Relaxed structures from a DFT study of NH2 adsorbed on Mo(110) precovered with 2.7 CH2CHCH2 per nm²

They can include metastable forms and reference structures, such as a clean host or a free molecule. Learned potentials proposed many of the starting structures, and made any amorphous part.

A slab (C9H17Mo64N), relaxed in rev-vdW-DF2 with the first 32 atoms held:
91
Lattice="10.9074 0 0 -3.6358 10.2836 0 0 0 22.5" pbc="T T F"
Mo 0 0 6
Mo 2.727 0 6
Mo 5.454 0 6
Mo 8.181 0 6
Mo -0.909 2.571 6
Mo 1.818 2.571 6
Mo 4.545 2.571 6
Mo 7.272 2.571 6
Mo -1.818 5.142 6
Mo 0.909 5.142 6
Mo 3.636 5.142 6
Mo 6.363 5.142 6
Mo -2.727 7.713 6
Mo 0 7.713 6
Mo 2.727 7.713 6
Mo 5.454 7.713 6
Mo 0.909 1.285 8.226
Mo 3.636 1.285 8.226
Mo 6.363 1.285 8.226
Mo 9.089 1.285 8.226
Mo 0 3.856 8.226
Mo 2.727 3.856 8.226
Mo 5.454 3.856 8.226
Mo 8.181 3.856 8.226
Mo -0.909 6.427 8.226
Mo 1.818 6.427 8.226
Mo 4.545 6.427 8.226
Mo 7.272 6.427 8.226
Mo -1.818 8.998 8.226
Mo 0.909 8.998 8.226
Mo 3.636 8.998 8.226
Mo 6.363 8.998 8.226
Mo 0.903 5.141 10.438
Mo 3.62 5.139 10.442
Mo -0.916 10.28 10.427
Mo 5.45 0.017 10.491
Mo 8.159 0.016 10.466
Mo 10.896 0.006 10.488
Mo -0.908 2.579 10.476
Mo 1.812 2.562 10.457
Mo 4.545 2.56 10.476
Mo 7.298 2.558 10.476
Mo -1.814 5.143 10.479
Mo 6.358 5.141 10.455
Mo -0.01 7.714 10.467
Mo 2.74 7.716 10.454
Mo 5.458 7.729 10.46
Mo 8.172 7.695 10.469
Mo 5.495 3.889 12.547
Mo 0.989 1.287 12.601
Mo 0.015 3.862 12.642
Mo 2.767 3.906 12.636
Mo -0.813 6.404 12.642
Mo 1.814 6.464 12.61
Mo 7.303 6.453 12.65
Mo 0.847 8.966 12.566
Mo 3.59 8.983 12.634
Mo 6.299 9.011 12.598
Mo 6.321 1.226 12.731
Mo 3.612 1.323 12.668
Mo 9.096 1.313 12.745
Mo 8.106 3.883 12.654
Mo 4.548 6.425 12.691
Mo -1.872 9.001 12.72
N 4.896 1.292 14.415
C -0.239 2.213 14.371
C 4.253 4.778 14.373
C 7.586 8.099 14.384
C 3.257 7.061 14.476
C -0.839 8.002 14.513
C 8.205 2.394 14.589
H -0.11 3.33 14.64
H 3.251 4.278 14.649
H 7.492 6.978 14.647
H 8.301 3.525 14.725
H 2.224 6.619 14.68
H -0.872 6.878 14.707
H 0.66 1.678 14.78
H 5.085 4.165 14.803
C 4.361 6.172 14.83
H 6.683 8.617 14.803
C 9.415 1.657 14.885
H 3.302 8.073 14.933
C -2.072 8.698 14.862
H 4.924 0.455 15.005
H 4.829 2.103 15.039
H 0.083 8.4 14.977
H 7.298 2.049 15.101
H 9.422 0.834 15.603
H 5.122 6.463 15.558
H -2.084 9.522 15.58

A slab (C9H17Mo64N), relaxed in rev-vdW-DF2 with the first 32 atoms held:
91
Lattice="10.9074 0 0 -3.6358 10.2836 0 0 0 22.5" pbc="T T F"
Mo 0 0 6
Mo 2.727 0 6
Mo 5.454 0 6
Mo 8.181 0 6
Mo -0.909 2.571 6
Mo 1.818 2.571 6
Mo 4.545 2.571 6
Mo 7.272 2.571 6
Mo -1.818 5.142 6
Mo 0.909 5.142 6
Mo 3.636 5.142 6
Mo 6.363 5.142 6
Mo -2.727 7.713 6
Mo 0 7.713 6
Mo 2.727 7.713 6
Mo 5.454 7.713 6
Mo 0.909 1.285 8.226
Mo 3.636 1.285 8.226
Mo 6.363 1.285 8.226
Mo 9.089 1.285 8.226
Mo 0 3.856 8.226
Mo 2.727 3.856 8.226
Mo 5.454 3.856 8.226
Mo 8.181 3.856 8.226
Mo -0.909 6.427 8.226
Mo 1.818 6.427 8.226
Mo 4.545 6.427 8.226
Mo 7.272 6.427 8.226
Mo -1.818 8.998 8.226
Mo 0.909 8.998 8.226
Mo 3.636 8.998 8.226
Mo 6.363 8.998 8.226
Mo 2.744 0.006 10.449
Mo 5.46 7.722 10.439
Mo 0.009 0.004 10.456
Mo 8.159 0.006 10.462
Mo 1.799 2.574 10.451
Mo 4.56 2.565 10.48
Mo 7.27 2.566 10.45
Mo 9.988 2.565 10.467
Mo -1.796 5.133 10.473
Mo 3.638 5.128 10.466
Mo 6.36 5.141 10.467
Mo 0.903 5.153 10.471
Mo -2.703 7.71 10.476
Mo -0.02 7.71 10.468
Mo 2.728 7.698 10.479
Mo 1.829 10.273 10.473
Mo 0.987 1.238 12.597
Mo 3.595 1.329 12.597
Mo 9.134 1.298 12.615
Mo 2.759 3.894 12.636
Mo 5.557 3.855 12.644
Mo 8.174 3.896 12.62
Mo 7.193 6.419 12.581
Mo 1.765 6.464 12.608
Mo 0.949 9.039 12.592
Mo 3.739 9.008 12.648
Mo 6.375 8.968 12.579
Mo -0.01 3.851 12.711
Mo 4.494 6.44 12.737
Mo -0.886 6.464 12.726
Mo -1.88 8.992 12.674
Mo 6.366 1.277 12.762
C 4.791 0.389 14.361
C -0.252 2.142 14.364
C 3.043 5.539 14.386
N -1.421 7.788 14.406
C -1.307 4.381 14.547
C 5.52 5.422 14.536
C 7.219 0.106 14.627
H 9.663 1.649 14.635
H 2.945 4.415 14.634
H 1.037 9.543 14.587
H 8.584 3.889 14.708
H 5.471 4.296 14.713
H 3.404 9.267 14.718
H 3.892 0.916 14.781
H 0.571 1.497 14.774
C -0.171 3.524 14.847
H 2.139 6.058 14.806
C 6.046 0.896 14.911
C 4.292 6.125 14.879
H -1.298 5.361 15.044
H 6.439 5.809 15.011
H -2.239 7.597 14.993
H -0.632 8.026 15.016
H 8.131 0.375 15.167
H 6.054 1.705 15.644
H 0.603 3.826 15.558
H 4.281 6.944 15.602

A slab (C9H17Mo64N), relaxed in rev-vdW-DF2 with the first 32 atoms held:
91
Lattice="10.9074 0 0 -3.6358 10.2836 0 0 0 22.5" pbc="T T F"
Mo 0 0 6
Mo 2.727 0 6
Mo 5.454 0 6
Mo 8.181 0 6
Mo -0.909 2.571 6
Mo 1.818 2.571 6
Mo 4.545 2.571 6
Mo 7.272 2.571 6
Mo -1.818 5.142 6
Mo 0.909 5.142 6
Mo 3.636 5.142 6
Mo 6.363 5.142 6
Mo -2.727 7.713 6
Mo 0 7.713 6
Mo 2.727 7.713 6
Mo 5.454 7.713 6
Mo 0.909 1.285 8.226
Mo 3.636 1.285 8.226
Mo 6.363 1.285 8.226
Mo 9.089 1.285 8.226
Mo 0 3.856 8.226
Mo 2.727 3.856 8.226
Mo 5.454 3.856 8.226
Mo 8.181 3.856 8.226
Mo -0.909 6.427 8.226
Mo 1.818 6.427 8.226
Mo 4.545 6.427 8.226
Mo 7.272 6.427 8.226
Mo -1.818 8.998 8.226
Mo 0.909 8.998 8.226
Mo 3.636 8.998 8.226
Mo 6.363 8.998 8.226
Mo -0.901 2.577 10.449
Mo 1.83 2.563 10.433
Mo 5.46 7.712 10.445
Mo 0.005 0.004 10.468
Mo 4.533 2.582 10.467
Mo 7.272 2.559 10.453
Mo 0.906 5.147 10.485
Mo 6.356 5.141 10.48
Mo 9.074 5.137 10.47
Mo 3.644 5.151 10.468
Mo -0.013 7.729 10.478
Mo 2.725 7.702 10.452
Mo 8.175 7.692 10.464
Mo -0.897 10.273 10.496
Mo 1.833 10.273 10.461
Mo 4.548 10.262 10.454
Mo 0.897 1.304 12.621
Mo 6.353 1.302 12.586
Mo 3.655 1.353 12.566
Mo 0.037 3.791 12.584
Mo 5.517 3.799 12.64
Mo 8.175 3.862 12.631
Mo 4.535 6.44 12.642
Mo 1.779 6.49 12.602
Mo 3.628 9.037 12.64
Mo 6.471 8.995 12.609
Mo 9.078 1.271 12.691
Mo 2.726 3.91 12.737
Mo -0.968 6.347 12.737
Mo 7.217 6.512 12.661
Mo -1.73 9.038 12.69
Mo 0.955 8.959 12.689
C 7.64 0.409 14.371
C -1.236 4.586 14.364
C 3.072 5.616 14.375
N -0.353 9.199 14.392
C 10.126 0.276 14.475
C 4.034 3.333 14.549
H 8.67 4.065 14.618
H 4.088 6.107 14.635
C -2.356 6.758 14.621
H 3.89 9.577 14.644
H 5.076 3.764 14.716
H 6.438 9.437 14.677
H 6.757 0.949 14.802
C 8.906 0.997 14.827
H -0.421 3.931 14.777
H 7.573 6.195 14.754
H 2.271 6.288 14.787
H 0.149 0.67 14.935
C 2.953 4.246 14.877
C -1.189 5.949 14.894
H -0.378 10.069 14.93
H 3.987 2.342 15.03
H -2.412 7.73 15.123
H -0.272 8.417 15.051
H 8.911 1.815 15.553
H 2.172 3.977 15.592
H -0.442 6.229 15.642

A slab (C9H17Mo64N), relaxed in rev-vdW-DF2 with the first 32 atoms held:
91
Lattice="10.9074 0 0 -3.6358 10.2836 0 0 0 22.5" pbc="T T F"
Mo 0 0 6
Mo 2.727 0 6
Mo 5.454 0 6
Mo 8.181 0 6
Mo -0.909 2.571 6
Mo 1.818 2.571 6
Mo 4.545 2.571 6
Mo 7.272 2.571 6
Mo -1.818 5.142 6
Mo 0.909 5.142 6
Mo 3.636 5.142 6
Mo 6.363 5.142 6
Mo -2.727 7.713 6
Mo 0 7.713 6
Mo 2.727 7.713 6
Mo 5.454 7.713 6
Mo 0.909 1.285 8.226
Mo 3.636 1.285 8.226
Mo 6.363 1.285 8.226
Mo 9.089 1.285 8.226
Mo 0 3.856 8.226
Mo 2.727 3.856 8.226
Mo 5.454 3.856 8.226
Mo 8.181 3.856 8.226
Mo -0.909 6.427 8.226
Mo 1.818 6.427 8.226
Mo 4.545 6.427 8.226
Mo 7.272 6.427 8.226
Mo -1.818 8.998 8.226
Mo 0.909 8.998 8.226
Mo 3.636 8.998 8.226
Mo 6.363 8.998 8.226
Mo 4.551 2.571 10.445
Mo -2.715 7.706 10.433
Mo 5.462 7.719 10.449
Mo -0.003 0.006 10.485
Mo 2.735 0.01 10.468
Mo 5.447 -0.001 10.481
Mo 1.816 2.561 10.452
Mo 7.266 2.55 10.464
Mo 9.985 2.588 10.477
Mo -1.807 5.132 10.495
Mo 0.924 5.131 10.461
Mo 3.639 5.12 10.454
Mo 6.368 5.147 10.469
Mo -0.012 7.724 10.468
Mo 2.727 7.7 10.453
Mo 4.53 10.279 10.47
Mo 3.627 1.299 12.641
Mo 0.869 1.35 12.602
Mo 2.721 3.897 12.639
Mo 5.561 3.855 12.609
Mo 1.809 6.444 12.586
Mo 7.26 6.447 12.621
Mo -0.89 6.496 12.565
Mo 0.972 8.941 12.642
Mo 6.4 8.934 12.583
Mo 3.631 9.004 12.631
Mo 9.03 1.207 12.738
Mo 6.309 1.371 12.661
Mo 0.045 3.818 12.69
Mo 8.268 3.897 12.692
Mo 4.533 6.415 12.692
Mo -1.818 9.055 12.738
C 2.164 0.481 14.373
N -1.262 4.068 14.393
C 3.095 5.553 14.371
C 5.127 9.73 14.364
C 5.582 5.42 14.475
H 3.181 0.97 14.633
C 7.646 1.62 14.623
H 2.983 4.437 14.643
C -0.514 8.482 14.556
H 4.124 9.211 14.617
H 5.531 4.298 14.676
H 0.528 8.914 14.722
H 6.665 1.061 14.758
H 1.363 1.155 14.783
H 2.212 6.092 14.802
C 4.362 6.14 14.829
H 5.941 9.074 14.775
C 8.812 0.81 14.893
H -1.291 4.941 14.927
H 6.512 5.814 14.936
C -1.595 9.397 14.88
H -0.563 7.492 15.038
H 7.592 2.59 15.128
H 9.723 3.293 15.06
H 9.559 1.087 15.643
H 4.366 6.957 15.556
H -2.377 9.133 15.595
